Computed properties of PbMgPF (P4/nmm)

PbMgPF was derived from BaMgPF (P4/nmm; itself a constructed crystal) by replacing Ba by Pb.

Method
We optimised the atoms and lattice with plane-wave r2SCAN+rVV10 in VASP, keeping the symmetry. We then ran the hybrid HSE06 (VASP) on the result. For comparison we relaxed it with rev-vdW-DF2 (Quantum ESPRESSO).

Computing times, on virtual CPUs of a shared Intel Xeon server
Method | k-points | One run
r2SCAN+rVV10 (VASP) | 6×6×3 | not given
rev-vdW-DF2 (Quantum ESPRESSO) | 6×6×3 | 3.1 min on 4 CPUs
GLLB-SC (GPAW) | 6×6×3 | not given
SCAN+rVV10 (VASP) | 6×6×3 | not given
DD-PBE0 (VASP) | 4×4×2 | not given
HSE06 (VASP) | 4×4×2 | not given
One run is the wall time to compute the 8-atom cell from scratch, at fixed geometry with those k-points, plus any analysis of its bands, orbitals and charges, which differs between methods. One run of DD-PBE0 (VASP) leaves out the run for its permittivity.

Spin-orbit coupling is left out of the properties listed below, though the crystal holds Pb. The formation energy's elemental references include orthorhombic P.

Properties
Band gap (eV): r2SCAN+rVV10 gives 0.97, HSE06 gives 1.19, rev-vdW-DF2 gives 0.74
Formation energy (eV/atom): r2SCAN+rVV10 gives −1.232, rev-vdW-DF2 gives −1.125
Volume per atom (Å³): r2SCAN+rVV10 gives 19.48, rev-vdW-DF2 gives 19.76
Bulk modulus (GPa): rev-vdW-DF2 gives 55

In r2SCAN+rVV10 the valence edge is mainly P p; the conduction edge is mainly Pb p and P p. GLLB-SC in the program GPAW disagrees on the band gap, giving 1.62 eV.

Stability
At 0 K, r2SCAN+rVV10 finds almost no stiffness against one strain, though local-orbital LDA in the program SIESTA finds no imaginary vibration at the zone centre.

Structure
The crystal is tetragonal (P4/nmm). Its primitive cell in JSON:
{"lattice_angstrom": [[4.1688, 0.0, 0.0], [0.0, 4.1688, 0.0], [0.0, 0.0, 8.9654]], "species": ["F", "F", "Mg", "Mg", "P", "P", "Pb", "Pb"], "fractional": [[0.0, 0.0, 0.5], [0.5, 0.5, 0.5], [0.0, 0.0, 0.0], [0.5, 0.5, 0.0], [0.5, 0.0, 0.8332], [0.0, 0.5, 0.1668], [0.5, 0.0, 0.3397], [0.0, 0.5, 0.6603]]}